Relaxed structures from a DFT study of these cases:
- bis(cyclopentadienyl)ruthenium adsorbed on a full inhibitor layer of ethanol (bound by EtOH → C2H5O* + ½ H2; 4.7 per nm²) on bare Cu(111)
- the reaction RuCp2 → C10H9Ru* + H* (by C-H scission; RuCp2 = bis(cyclopentadienyl)ruthenium) at a full inhibitor layer of ethanol (bound by EtOH → C2H5O* + ½ H2; 4.7 per nm²) on bare Cu(111)
- the reaction [C2H5O]* + RuCp2 → C5H5* + [C2H5O]Ru(C5H5) (RuCp2 = bis(cyclopentadienyl)ruthenium) at a full inhibitor layer of ethanol (bound by EtOH → C2H5O* + ½ H2; 4.7 per nm²) on bare Cu(111)
- bis(cyclopentadienyl)ruthenium adsorbed on a full inhibitor layer of ethanol (bound by EtOH → C2H5O* + ½ H2; 4.7 per nm²), less one molecule per cell, on bare Cu(111)
- the reaction RuCp2 → C10H9Ru* + H* (by C-H scission; RuCp2 = bis(cyclopentadienyl)ruthenium) at a full inhibitor layer of ethanol (bound by EtOH → C2H5O* + ½ H2; 4.7 per nm²), less one molecule per cell, on bare Cu(111)
- the reaction [C2H5O]* + RuCp2 → C5H5* + [C2H5O]Ru(C5H5) (RuCp2 = bis(cyclopentadienyl)ruthenium) at a full inhibitor layer of ethanol (bound by EtOH → C2H5O* + ½ H2; 4.7 per nm²), less one molecule per cell, on bare Cu(111)

They can include metastable forms and reference structures, such as a clean host or a free molecule. Learned potentials proposed many of the starting structures, and made any amorphous part.

A slab (C24Cu108H45O7Ru), relaxed in r2SCAN+rVV10 with the first 54 atoms held:
185
Lattice="13.0813 0 0 -6.5407 11.3288 0 0 0 30" pbc="T T F"
Cu 2.907 0 6
Cu 7.267 0 6
Cu 11.628 0 6
Cu 0.727 1.259 6
Cu 5.087 1.259 6
Cu 9.448 1.259 6
Cu -1.454 2.518 6
Cu 2.907 2.518 6
Cu 7.267 2.518 6
Cu 0.727 3.776 6
Cu 5.087 3.776 6
Cu 9.448 3.776 6
Cu -1.454 5.035 6
Cu 2.907 5.035 6
Cu 7.267 5.035 6
Cu -3.634 6.294 6
Cu 0.727 6.294 6
Cu 5.087 6.294 6
Cu -1.454 7.553 6
Cu 2.907 7.553 6
Cu 7.267 7.553 6
Cu -3.634 8.811 6
Cu 0.727 8.811 6
Cu 5.087 8.811 6
Cu -5.814 10.07 6
Cu -1.453 10.07 6
Cu 2.907 10.07 6
Cu 1.454 0 8.056
Cu 5.814 0 8.056
Cu 10.174 0 8.056
Cu -0.727 1.259 8.056
Cu 3.634 1.259 8.056
Cu 7.994 1.259 8.056
Cu 1.454 2.518 8.056
Cu 5.814 2.518 8.056
Cu 10.174 2.518 8.056
Cu -0.727 3.776 8.056
Cu 3.634 3.776 8.056
Cu 7.994 3.776 8.056
Cu -2.907 5.035 8.056
Cu 1.454 5.035 8.056
Cu 5.814 5.035 8.056
Cu -0.727 6.294 8.056
Cu 3.634 6.294 8.056
Cu 7.994 6.294 8.056
Cu -2.907 7.553 8.056
Cu 1.454 7.553 8.056
Cu 5.814 7.553 8.056
Cu -5.087 8.811 8.056
Cu -0.727 8.811 8.056
Cu 3.634 8.811 8.056
Cu -2.907 10.07 8.056
Cu 1.454 10.07 8.056
Cu 5.814 10.07 8.056
Cu 2.163 1.242 10.096
Cu 6.521 1.25 10.085
Cu 10.892 1.26 10.092
Cu 4.351 2.498 10.09
Cu 8.716 2.518 10.086
Cu 2.162 3.755 10.095
Cu 6.525 3.775 10.128
Cu 10.892 3.771 10.096
Cu -0.006 5.02 10.11
Cu 4.345 5.002 10.101
Cu 8.721 5.021 10.111
Cu -2.183 6.289 10.136
Cu 2.171 6.288 10.107
Cu 6.554 6.283 10.077
Cu -0.01 7.525 10.135
Cu 4.351 7.542 10.085
Cu 8.715 7.538 10.093
Cu -2.179 8.803 10.084
Cu 2.18 8.801 10.093
Cu 4.342 10.044 10.094
Cu -4.375 10.061 10.093
Cu -0.022 10.06 10.095
Cu -2.19 11.315 10.137
Cu 2.176 11.299 10.1
Cu 6.534 11.307 10.081
Cu -0.017 2.504 10.154
Cu 6.527 8.795 10.168
Cu 5.092 6.263 12.049
Cu 7.264 0.001 12.129
Cu 9.41 1.226 12.109
Cu 2.866 2.49 12.098
Cu 7.283 2.483 12.106
Cu 9.399 3.71 12.149
Cu 2.965 5.034 12.104
Cu -1.434 5.058 12.142
Cu -3.586 6.274 12.133
Cu 2.883 7.512 12.126
Cu -3.665 8.798 12.06
Cu 0.723 8.825 12.088
Cu -3.588 11.32 12.127
Cu 5.046 11.327 12.065
Cu 5.14 1.238 12.169
Cu 0.673 1.254 12.153
Cu 11.599 2.451 12.187
Cu 0.706 3.707 12.157
Cu 5.115 3.784 12.187
Cu 7.241 4.97 12.165
Cu 0.705 6.34 12.191
Cu -1.424 7.539 12.204
Cu 7.238 7.56 12.163
Cu 5.117 8.799 12.175
Cu 7.222 10.031 12.175
Cu -1.397 10.1 12.194
Cu 2.856 10.121 12.187
O 4.27 2.5 13.529
O -2.187 3.828 13.527
O 1.522 4.979 13.495
O 8.031 6.259 13.516
O 3.597 8.765 13.5
O -2.33 8.869 13.523
O -5.046 11.315 13.523
H 5.721 6.466 14.791
C 1.428 0.105 14.94
H 0.848 2.171 14.911
C 4.386 2.364 14.938
C -2.196 3.819 14.944
C 1.843 5.072 14.879
C 7.845 6.191 14.924
C 3.523 8.789 14.92
C -2.701 8.957 14.893
H -0.511 1.046 14.989
H 6.333 3.262 14.957
H 2.89 5.39 14.978
H -3.793 8.855 14.972
H 10.195 1.786 15.119
H 8.908 2.992 15.143
H 1.018 7.034 15.101
H 6.625 7.959 15.06
H 5.264 10.029 15.136
H 3.727 10.913 15.092
H 4.697 1.338 15.178
H 7.812 5.137 15.226
H 2.469 8.797 15.212
H -0.119 10.027 15.167
H 2.439 0.284 15.324
H -1.177 3.621 15.301
H 1.757 4.077 15.332
H -2.485 4.817 15.301
H -2.228 6.906 15.273
C 6.572 6.899 15.327
H 3.977 7.87 15.311
H -2.432 9.952 15.268
C 0.505 1.23 15.351
H 3.397 2.523 15.388
H 5.026 4.378 15.356
H 8.708 6.649 15.42
H -5.461 10.481 15.362
C 9.928 2.782 15.48
C 5.383 3.356 15.495
H -0.11 5.73 15.483
C 4.221 10.012 15.465
H 7.078 1.256 15.555
C 0.928 6.051 15.571
C -2.009 7.887 15.7
H -0.931 8.027 15.673
C 0.399 10.413 16.034
C 7.293 0.449 16.237
H 0.477 1.336 16.44
H 6.391 6.813 16.402
H 9.944 2.772 16.573
H 5.566 3.178 16.559
H 1.181 6.142 16.632
H 4.19 10.029 16.558
H -2.333 7.904 16.745
C 0.893 9.659 17.144
H 0.794 8.593 17.285
H -3.307 10.316 17.286
H 3.749 1.628 17.44
C 8.005 0.546 17.471
H 8.404 1.449 17.904
Ru -0.533 11.114 17.896
C 1.558 10.563 18.029
C -2.697 10.8 18.033
C 4.115 0.871 18.116
H 2.041 10.303 18.959
C -2.049 10.159 19.132
C 4.93 1.096 19.267
H -2.066 9.103 19.351
H 5.302 2.051 19.605
C -1.378 11.164 19.896
H -0.797 10.999 20.79

A slab (C24Cu108H45O7Ru), relaxed in r2SCAN+rVV10 with the first 54 atoms held:
185
Lattice="13.0813 0 0 -6.5407 11.3288 0 0 0 30" pbc="T T F"
Cu 2.907 0 6
Cu 7.267 0 6
Cu 11.628 0 6
Cu 0.727 1.259 6
Cu 5.087 1.259 6
Cu 9.448 1.259 6
Cu -1.454 2.518 6
Cu 2.907 2.518 6
Cu 7.267 2.518 6
Cu 0.727 3.776 6
Cu 5.087 3.776 6
Cu 9.448 3.776 6
Cu -1.454 5.035 6
Cu 2.907 5.035 6
Cu 7.267 5.035 6
Cu -3.634 6.294 6
Cu 0.727 6.294 6
Cu 5.087 6.294 6
Cu -1.454 7.553 6
Cu 2.907 7.553 6
Cu 7.267 7.553 6
Cu -3.634 8.811 6
Cu 0.727 8.811 6
Cu 5.087 8.811 6
Cu -5.814 10.07 6
Cu -1.453 10.07 6
Cu 2.907 10.07 6
Cu 1.454 0 8.056
Cu 5.814 0 8.056
Cu 10.174 0 8.056
Cu -0.727 1.259 8.056
Cu 3.634 1.259 8.056
Cu 7.994 1.259 8.056
Cu 1.454 2.518 8.056
Cu 5.814 2.518 8.056
Cu 10.174 2.518 8.056
Cu -0.727 3.776 8.056
Cu 3.634 3.776 8.056
Cu 7.994 3.776 8.056
Cu -2.907 5.035 8.056
Cu 1.454 5.035 8.056
Cu 5.814 5.035 8.056
Cu -0.727 6.294 8.056
Cu 3.634 6.294 8.056
Cu 7.994 6.294 8.056
Cu -2.907 7.553 8.056
Cu 1.454 7.553 8.056
Cu 5.814 7.553 8.056
Cu -5.087 8.811 8.056
Cu -0.727 8.811 8.056
Cu 3.634 8.811 8.056
Cu -2.907 10.07 8.056
Cu 1.454 10.07 8.056
Cu 5.814 10.07 8.056
Cu 2.166 1.249 10.095
Cu 6.522 1.251 10.082
Cu 10.892 1.261 10.087
Cu 4.351 2.497 10.091
Cu 8.715 2.52 10.081
Cu 2.166 3.763 10.105
Cu 6.521 3.777 10.127
Cu 10.893 3.771 10.092
Cu -0.008 5.022 10.099
Cu 4.337 5.001 10.113
Cu 8.718 5.021 10.108
Cu -2.182 6.29 10.129
Cu 2.179 6.288 10.121
Cu 6.55 6.282 10.079
Cu -0.009 7.529 10.121
Cu 4.349 7.542 10.087
Cu 8.714 7.54 10.092
Cu -2.185 8.806 10.082
Cu 2.185 8.798 10.095
Cu 4.346 10.047 10.085
Cu -4.371 10.059 10.089
Cu -0.02 10.059 10.089
Cu -2.185 11.316 10.132
Cu 2.178 11.299 10.094
Cu 6.54 11.308 10.08
Cu -0.015 2.502 10.151
Cu 6.531 8.794 10.164
Cu 7.269 0 12.122
Cu 11.594 0.004 12.052
Cu 9.409 1.23 12.097
Cu 2.87 2.501 12.107
Cu 7.282 2.484 12.098
Cu 0.695 3.707 12.14
Cu 9.402 3.714 12.143
Cu -1.442 5.06 12.133
Cu -3.589 6.275 12.118
Cu 5.087 6.264 12.055
Cu -3.675 8.799 12.074
Cu 0.731 8.827 12.082
Cu -3.581 11.321 12.103
Cu 5.145 1.233 12.172
Cu 0.677 1.26 12.164
Cu 11.598 2.451 12.184
Cu 5.105 3.782 12.186
Cu 2.959 5.049 12.164
Cu 7.236 4.966 12.168
Cu 0.699 6.349 12.164
Cu -1.426 7.544 12.177
Cu 2.892 7.532 12.162
Cu 7.235 7.554 12.167
Cu 5.122 8.797 12.157
Cu 7.228 10.027 12.168
Cu -1.391 10.096 12.188
Cu 2.863 10.125 12.175
O 4.29 2.482 13.543
O -2.183 3.821 13.529
O 1.418 4.987 13.488
O 8.051 6.25 13.51
O -2.304 8.84 13.511
O 3.658 8.85 13.523
O -5.014 11.303 13.502
H 4.226 11.158 14.745
H 5.639 10.096 14.836
C 1.648 0.07 14.916
H 6.387 3.315 14.917
C 10.858 3.753 14.946
C 1.338 5.072 14.903
C 7.965 6.206 14.929
C -2.416 8.818 14.926
C 3.749 9.075 14.925
H 1.141 2.148 14.958
C 4.441 2.418 14.953
H 8.812 3.108 15.032
H 5.873 6.681 14.96
H 1.814 7.163 14.988
H 9.98 1.787 15.054
H 3.214 6.093 15.105
H -1.855 6.755 15.118
H 6.932 8.084 15.124
H 2.707 0.207 15.166
H -0.231 1.074 15.237
H 4.778 1.41 15.235
H 5.076 4.459 15.219
H 0.287 5.203 15.188
H 7.848 5.163 15.246
H -0.504 7.883 15.212
H -3.468 8.657 15.197
H 0.007 10.204 15.168
C 4.631 10.263 15.227
H -1.239 3.436 15.313
H 1.688 4.127 15.337
H -2.418 4.758 15.342
H 2.743 9.245 15.318
H -2.12 9.795 15.324
C 0.829 1.223 15.45
H 3.461 2.583 15.422
C 9.788 2.799 15.418
C 5.434 3.451 15.439
C 2.172 6.222 15.412
H 8.906 6.576 15.354
C 6.8 7.038 15.417
H 4.152 8.175 15.402
H -5.218 10.451 15.367
C -1.544 7.728 15.508
H 7.284 1.365 15.801
C 0.511 10.493 16.08
H 4.69 10.444 16.305
C 7.455 0.491 16.409
H 0.961 1.332 16.531
H 9.744 2.773 16.51
H 5.608 3.358 16.516
H 2.132 6.288 16.503
H 6.702 6.983 16.505
H -1.603 7.717 16.6
C 0.948 9.625 17.129
H 0.809 8.555 17.169
H -3.218 10.497 17.18
H 3.983 1.752 17.585
C 8.142 0.449 17.66
C -2.619 10.879 17.992
Ru -0.438 11.074 17.969
C 1.629 10.419 18.103
C 4.27 0.919 18.208
H 8.571 1.292 18.181
H 2.082 10.056 19.014
C -2.062 10.108 19.058
H -2.157 9.04 19.186
C 5.041 0.994 19.408
H 5.45 1.893 19.845
C -1.371 11 19.934
H -0.846 10.724 20.836

A slab (C14Cu108H35O7), relaxed in r2SCAN+rVV10 with the first 54 atoms held:
164
Lattice="13.0813 0 0 -6.5407 11.3288 0 0 0 25" pbc="T T F"
Cu 2.907 0 6
Cu 7.267 0 6
Cu 11.628 0 6
Cu 0.727 1.259 6
Cu 5.087 1.259 6
Cu 9.448 1.259 6
Cu -1.454 2.518 6
Cu 2.907 2.518 6
Cu 7.267 2.518 6
Cu 0.727 3.776 6
Cu 5.087 3.776 6
Cu 9.448 3.776 6
Cu -1.454 5.035 6
Cu 2.907 5.035 6
Cu 7.267 5.035 6
Cu -3.634 6.294 6
Cu 0.727 6.294 6
Cu 5.087 6.294 6
Cu -1.454 7.553 6
Cu 2.907 7.553 6
Cu 7.267 7.553 6
Cu -3.634 8.811 6
Cu 0.727 8.811 6
Cu 5.087 8.811 6
Cu -5.814 10.07 6
Cu -1.453 10.07 6
Cu 2.907 10.07 6
Cu 1.454 0 8.056
Cu 5.814 0 8.056
Cu 10.174 0 8.056
Cu -0.727 1.259 8.056
Cu 3.634 1.259 8.056
Cu 7.994 1.259 8.056
Cu 1.454 2.518 8.056
Cu 5.814 2.518 8.056
Cu 10.174 2.518 8.056
Cu -0.727 3.776 8.056
Cu 3.634 3.776 8.056
Cu 7.994 3.776 8.056
Cu -2.907 5.035 8.056
Cu 1.454 5.035 8.056
Cu 5.814 5.035 8.056
Cu -0.727 6.294 8.056
Cu 3.634 6.294 8.056
Cu 7.994 6.294 8.056
Cu -2.907 7.553 8.056
Cu 1.454 7.553 8.056
Cu 5.814 7.553 8.056
Cu -5.087 8.811 8.056
Cu -0.727 8.811 8.056
Cu 3.634 8.811 8.056
Cu -2.907 10.07 8.056
Cu 1.454 10.07 8.056
Cu 5.814 10.07 8.056
Cu 2.164 1.248 10.1
Cu 6.519 1.251 10.086
Cu 10.892 1.26 10.088
Cu 4.349 2.494 10.095
Cu 8.714 2.52 10.082
Cu 2.165 3.762 10.106
Cu 6.521 3.777 10.126
Cu 10.894 3.771 10.095
Cu -0.01 5.02 10.102
Cu 4.336 5.002 10.113
Cu 8.717 5.023 10.11
Cu -2.182 6.289 10.134
Cu 2.176 6.286 10.121
Cu 6.55 6.282 10.081
Cu -0.01 7.529 10.121
Cu 4.347 7.542 10.091
Cu 8.715 7.543 10.101
Cu -2.189 8.804 10.089
Cu 2.184 8.796 10.094
Cu 4.345 10.046 10.087
Cu -4.369 10.056 10.095
Cu -0.019 10.059 10.086
Cu -2.184 11.319 10.133
Cu 2.177 11.3 10.092
Cu 6.54 11.307 10.082
Cu -0.016 2.499 10.152
Cu 6.526 8.793 10.161
Cu 11.593 0.003 12.056
Cu 9.41 1.228 12.096
Cu 2.867 2.5 12.113
Cu 7.281 2.481 12.095
Cu 0.687 3.7 12.139
Cu 9.4 3.715 12.14
Cu -1.447 5.059 12.144
Cu -3.589 6.281 12.125
Cu 5.084 6.265 12.057
Cu -3.67 8.799 12.106
Cu 0.731 8.824 12.08
Cu -3.576 11.32 12.106
Cu 0.729 11.325 12.119
Cu 5.145 1.227 12.19
Cu 0.674 1.256 12.172
Cu 11.594 2.45 12.187
Cu 5.102 3.781 12.175
Cu 2.957 5.048 12.164
Cu 7.231 4.961 12.17
Cu 0.696 6.342 12.163
Cu -1.426 7.545 12.184
Cu 2.885 7.528 12.161
Cu 7.232 7.558 12.162
Cu 5.115 8.799 12.165
Cu 7.226 10.023 12.16
Cu -1.391 10.088 12.172
Cu 2.863 10.122 12.164
O 4.292 2.51 13.542
O -2.199 3.815 13.536
O 1.411 4.972 13.484
O 8.033 6.252 13.501
O 3.63 8.844 13.532
O -2.268 8.863 13.537
O -5.01 11.277 13.496
H 4.273 11.14 14.713
C 4.399 2.658 14.949
H 6.353 3.547 14.898
C 1.297 5.049 14.899
H 5.809 6.01 14.948
C 7.944 6.278 14.919
C 3.662 9.094 14.93
H 5.608 10.003 14.918
C -4.921 11.279 14.915
H 9.916 1.779 15
H 8.755 3.102 14.998
C 10.812 3.736 14.953
H 1.904 7.097 14.988
H 6.333 7.699 14.979
H -0.239 8.023 15.045
C -2.163 8.966 14.95
H 6.368 1.79 15.085
H 1.278 2.054 15.083
H -0.189 1.079 15.207
H 3.885 3.582 15.245
H 0.248 5.241 15.154
H 3.229 5.947 15.18
H -1.601 6.912 15.241
H -1.794 9.969 15.207
C 4.593 10.24 15.248
H -3.863 11.323 15.201
H -1.295 3.407 15.336
H 1.573 4.079 15.33
H 8.185 5.28 15.307
H 8.697 6.976 15.305
H 2.643 9.322 15.269
H -5.321 10.331 15.299
H 3.882 1.82 15.434
C 5.848 2.705 15.382
C 9.723 2.781 15.39
H -2.462 4.741 15.351
C 2.184 6.143 15.438
C 6.557 6.697 15.357
H 3.992 8.184 15.446
H -3.164 8.862 15.389
C 0.866 1.127 15.489
C -1.23 7.909 15.494
H 4.61 10.454 16.32
H 6.472 6.703 16.448
H 9.663 2.729 16.481
H 5.931 2.824 16.466
H 2.098 6.227 16.525
H 0.94 1.155 16.579
H -1.134 7.986 16.581

A slab (C14Cu108H35O7), relaxed in r2SCAN+rVV10 with the first 54 atoms held:
164
Lattice="13.0813 0 0 -6.5407 11.3288 0 0 0 25" pbc="T T F"
Cu 2.907 0 6
Cu 7.267 0 6
Cu 11.628 0 6
Cu 0.727 1.259 6
Cu 5.087 1.259 6
Cu 9.448 1.259 6
Cu -1.454 2.518 6
Cu 2.907 2.518 6
Cu 7.267 2.518 6
Cu 0.727 3.776 6
Cu 5.087 3.776 6
Cu 9.448 3.776 6
Cu -1.454 5.035 6
Cu 2.907 5.035 6
Cu 7.267 5.035 6
Cu -3.634 6.294 6
Cu 0.727 6.294 6
Cu 5.087 6.294 6
Cu -1.454 7.553 6
Cu 2.907 7.553 6
Cu 7.267 7.553 6
Cu -3.634 8.811 6
Cu 0.727 8.811 6
Cu 5.087 8.811 6
Cu -5.814 10.07 6
Cu -1.453 10.07 6
Cu 2.907 10.07 6
Cu 1.454 0 8.056
Cu 5.814 0 8.056
Cu 10.174 0 8.056
Cu -0.727 1.259 8.056
Cu 3.634 1.259 8.056
Cu 7.994 1.259 8.056
Cu 1.454 2.518 8.056
Cu 5.814 2.518 8.056
Cu 10.174 2.518 8.056
Cu -0.727 3.776 8.056
Cu 3.634 3.776 8.056
Cu 7.994 3.776 8.056
Cu -2.907 5.035 8.056
Cu 1.454 5.035 8.056
Cu 5.814 5.035 8.056
Cu -0.727 6.294 8.056
Cu 3.634 6.294 8.056
Cu 7.994 6.294 8.056
Cu -2.907 7.553 8.056
Cu 1.454 7.553 8.056
Cu 5.814 7.553 8.056
Cu -5.087 8.811 8.056
Cu -0.727 8.811 8.056
Cu 3.634 8.811 8.056
Cu -2.907 10.07 8.056
Cu 1.454 10.07 8.056
Cu 5.814 10.07 8.056
Cu 8.712 0.009 10.109
Cu 2.187 1.247 10.098
Cu 10.885 1.235 10.123
Cu -0.007 2.511 10.058
Cu 4.346 2.481 10.086
Cu 8.709 2.507 10.097
Cu 2.192 3.756 10.134
Cu 6.541 3.757 10.117
Cu 10.879 3.771 10.071
Cu -0.002 5.035 10.082
Cu 4.332 5.018 10.084
Cu 8.706 5.018 10.117
Cu -2.208 6.3 10.131
Cu 2.169 6.283 10.095
Cu 6.535 6.278 10.078
Cu -0.001 7.535 10.108
Cu 8.706 7.528 10.083
Cu 4.346 7.56 10.123
Cu -2.173 8.797 10.079
Cu 2.176 8.8 10.122
Cu 6.533 8.795 10.115
Cu -4.379 10.078 10.124
Cu 0.005 10.067 10.116
Cu 4.354 10.064 10.109
Cu -2.182 11.306 10.117
Cu 6.534 11.31 10.079
Cu 6.537 1.235 10.172
Cu 11.64 0.074 12.137
Cu 0.714 1.285 12.068
Cu -1.411 2.539 12.096
Cu 0.698 3.745 12.103
Cu 5.053 3.769 12.081
Cu 9.509 3.807 12.124
Cu -1.45 5.008 12.102
Cu 0.675 6.232 12.144
Cu 5.059 6.259 12.067
Cu 7.235 7.569 12.114
Cu -3.656 8.796 12.054
Cu 0.748 8.773 12.123
Cu -1.487 10.073 12.119
Cu 2.919 10.077 12.106
Cu 5.128 1.252 12.165
Cu 9.501 1.27 12.172
Cu 2.861 2.543 12.195
Cu 7.21 2.516 12.195
Cu 2.913 4.989 12.186
Cu 7.185 4.98 12.15
Cu -3.604 6.277 12.195
Cu -1.496 7.472 12.157
Cu 2.921 7.551 12.173
Cu 5.043 8.741 12.173
Cu -5.782 10.063 12.17
Cu -3.677 11.266 12.175
Cu 0.722 11.307 12.239
O 3.645 1.208 13.523
O 8.736 2.609 13.5
O 7.89 6.28 13.509
O -0.797 8.792 13.503
O 5.746 10.089 13.5
O 2.112 6.297 13.551
O 2.062 10.814 13.728
H 1.4 9.06 14.606
H 5.615 7.136 14.715
H -3.188 9.109 14.658
H 0.508 0.7 14.822
H 3.107 9.402 14.815
C 2.112 9.872 14.793
C 3.82 1.23 14.935
C 8.882 2.585 14.914
H 0.876 4.328 14.88
H 5.74 5.38 14.85
C 7.638 6.407 14.904
H -2.685 7.424 14.869
C -1.066 8.838 14.899
C 5.722 10.334 14.903
H 4.536 3.255 14.951
C 2.073 6.119 14.96
H -0.059 5.809 15.071
H -5.227 10.475 15.092
H 4.826 10.923 15.139
H 4.782 0.758 15.175
H 9.396 1.66 15.19
H 6.904 1.832 15.223
H 9.516 3.429 15.216
C 6.157 6.324 15.212
H 8.036 7.371 15.244
C -2.495 8.45 15.197
H 2.799 3.094 15.252
H 7.025 3.592 15.321
H 3 5.622 15.277
H -0.856 9.851 15.261
C -6.112 11.067 15.34
H 3.031 0.627 15.399
C 0.865 5.305 15.372
H 8.186 5.615 15.43
H 2.05 7.106 15.44
H -0.377 8.155 15.414
H 5.64 9.373 15.426
C 3.777 2.649 15.454
C 7.526 2.657 15.577
C 1.827 10.512 16.135
H 0.868 11.031 16.124
H 5.98 6.394 16.289
H -2.708 8.523 16.268
H 2.601 11.235 16.401
H -6.123 11.251 16.418
H 3.962 2.681 16.531
H 0.848 5.153 16.455
H 7.612 2.591 16.665
H 1.798 9.747 16.917

A slab (C24Cu108H45O7Ru), relaxed in r2SCAN+rVV10 with the first 54 atoms held:
185
Lattice="13.0813 0 0 -6.5407 11.3288 0 0 0 30" pbc="T T F"
Cu 2.907 0 6
Cu 7.267 0 6
Cu 11.628 0 6
Cu 0.727 1.259 6
Cu 5.087 1.259 6
Cu 9.448 1.259 6
Cu -1.454 2.518 6
Cu 2.907 2.518 6
Cu 7.267 2.518 6
Cu 0.727 3.776 6
Cu 5.087 3.776 6
Cu 9.448 3.776 6
Cu -1.454 5.035 6
Cu 2.907 5.035 6
Cu 7.267 5.035 6
Cu -3.634 6.294 6
Cu 0.727 6.294 6
Cu 5.087 6.294 6
Cu -1.454 7.553 6
Cu 2.907 7.553 6
Cu 7.267 7.553 6
Cu -3.634 8.811 6
Cu 0.727 8.811 6
Cu 5.087 8.811 6
Cu -5.814 10.07 6
Cu -1.453 10.07 6
Cu 2.907 10.07 6
Cu 1.454 0 8.056
Cu 5.814 0 8.056
Cu 10.174 0 8.056
Cu -0.727 1.259 8.056
Cu 3.634 1.259 8.056
Cu 7.994 1.259 8.056
Cu 1.454 2.518 8.056
Cu 5.814 2.518 8.056
Cu 10.174 2.518 8.056
Cu -0.727 3.776 8.056
Cu 3.634 3.776 8.056
Cu 7.994 3.776 8.056
Cu -2.907 5.035 8.056
Cu 1.454 5.035 8.056
Cu 5.814 5.035 8.056
Cu -0.727 6.294 8.056
Cu 3.634 6.294 8.056
Cu 7.994 6.294 8.056
Cu -2.907 7.553 8.056
Cu 1.454 7.553 8.056
Cu 5.814 7.553 8.056
Cu -5.087 8.811 8.056
Cu -0.727 8.811 8.056
Cu 3.634 8.811 8.056
Cu -2.907 10.07 8.056
Cu 1.454 10.07 8.056
Cu 5.814 10.07 8.056
Cu 6.528 1.22 10.09
Cu 10.909 1.24 10.111
Cu 2.184 1.257 10.103
Cu -0.018 2.541 10.142
Cu 4.331 2.497 10.07
Cu 8.726 2.506 10.067
Cu 6.539 3.778 10.086
Cu 10.889 3.768 10.12
Cu -0.014 5.018 10.095
Cu 4.331 5.018 10.074
Cu 8.713 5.01 10.122
Cu -2.189 6.294 10.098
Cu 2.165 6.267 10.125
Cu 6.536 6.283 10.108
Cu 8.709 7.533 10.072
Cu 4.361 7.56 10.096
Cu -2.178 8.793 10.069
Cu 2.163 8.768 10.133
Cu 6.544 8.801 10.109
Cu 0.015 10.03 10.11
Cu -4.381 10.095 10.118
Cu 4.351 10.064 10.104
Cu -2.189 11.307 10.092
Cu 2.182 11.32 10.082
Cu 6.527 11.323 10.084
Cu 2.157 3.762 10.208
Cu -0.001 7.539 10.176
Cu 5.098 3.736 12.045
Cu -3.669 8.836 12.038
Cu 7.27 0.006 12.123
Cu 9.417 1.201 12.089
Cu 0.732 1.285 12.075
Cu 5.14 1.258 12.085
Cu 7.248 2.488 12.062
Cu 9.396 3.749 12.149
Cu -1.484 5.056 12.132
Cu 5.099 6.261 12.058
Cu 2.927 7.518 12.147
Cu 7.256 7.593 12.122
Cu 5.078 8.772 12.129
Cu -1.478 10.106 12.069
Cu 2.917 10.056 12.079
Cu 11.635 0.022 12.151
Cu -1.423 2.492 12.182
Cu 2.889 2.523 12.213
Cu 7.214 4.931 12.186
Cu 2.94 4.954 12.212
Cu 0.722 6.214 12.165
Cu 9.417 6.276 12.151
Cu -1.541 7.52 12.186
Cu -5.772 10.097 12.162
Cu -3.651 11.303 12.192
Cu 0.802 8.719 12.296
Cu 0.685 3.782 12.397
H -2.327 6.357 13.085
O 7.815 6.3 13.535
O -0.861 8.903 13.465
O 3.827 1.211 13.589
O 10.074 2.389 13.551
O 3.755 6.249 13.616
O 5.804 10.015 13.557
O 1.843 9.91 13.723
C 0.041 4.979 13.923
H -2.072 4.294 14.347
H 5.527 3.122 14.448
H 1.926 5.992 14.599
H 3.367 8.815 14.594
H 8.12 0.75 14.659
C -1.201 4.837 14.68
H 5.293 5.381 14.678
C 4.63 6.252 14.746
H 5.273 7.138 14.672
H -5.099 9.046 14.746
H 5.393 0.697 14.837
H 2.101 1.814 14.798
H 7.734 2.473 14.763
C 0.906 5.727 14.822
C 2.759 9.71 14.795
H -2.854 10.042 14.785
H 3.458 10.553 14.822
H -0.484 1.254 14.926
C 4.475 1.3 14.859
C 9.835 2.039 14.909
C 8.034 6.392 14.935
C -0.922 9.111 14.868
C 6.013 9.857 14.958
H -5.132 10.791 14.993
H 3.909 3.361 15.119
H 8.884 4.442 15.088
H 8.973 6.927 15.107
H -2.883 8.311 15.134
H -0.344 10.009 15.1
H 10.473 1.185 15.17
C 8.383 1.687 15.156
C 4.805 2.739 15.181
H 5.545 8.922 15.288
C -2.348 9.24 15.329
C -5.598 9.85 15.29
H 7.231 6.986 15.389
H -0.437 8.264 15.357
H 7.159 4.498 15.471
H 5.504 10.664 15.495
H 3.82 0.875 15.628
C 1.473 2.026 15.649
H 10.149 2.871 15.55
C 8.105 5.03 15.574
C 0.082 1.719 15.719
Ru 0.312 3.861 15.809
C -1.098 5.502 15.937
C 0.22 6.032 16.035
C 3.919 6.247 16.083
H 8.188 1.585 16.228
H 5.244 2.836 16.179
H 3.307 5.352 16.213
H 3.275 7.121 16.196
H 1.485 8.672 16.206
C 2.1 9.569 16.153
H -2.402 9.455 16.4
H -5.434 9.705 16.362
H 1.473 10.431 16.384
H 8.342 5.113 16.639
H -1.871 5.559 16.69
C 1.846 2.681 16.86
H 4.667 6.271 16.882
H 0.632 6.562 16.882
H 2.877 9.499 16.92
C -0.411 2.18 16.977
H 2.831 3.034 17.12
H 11.655 2.102 17.335
C 0.681 2.785 17.677
H 0.631 3.236 18.656
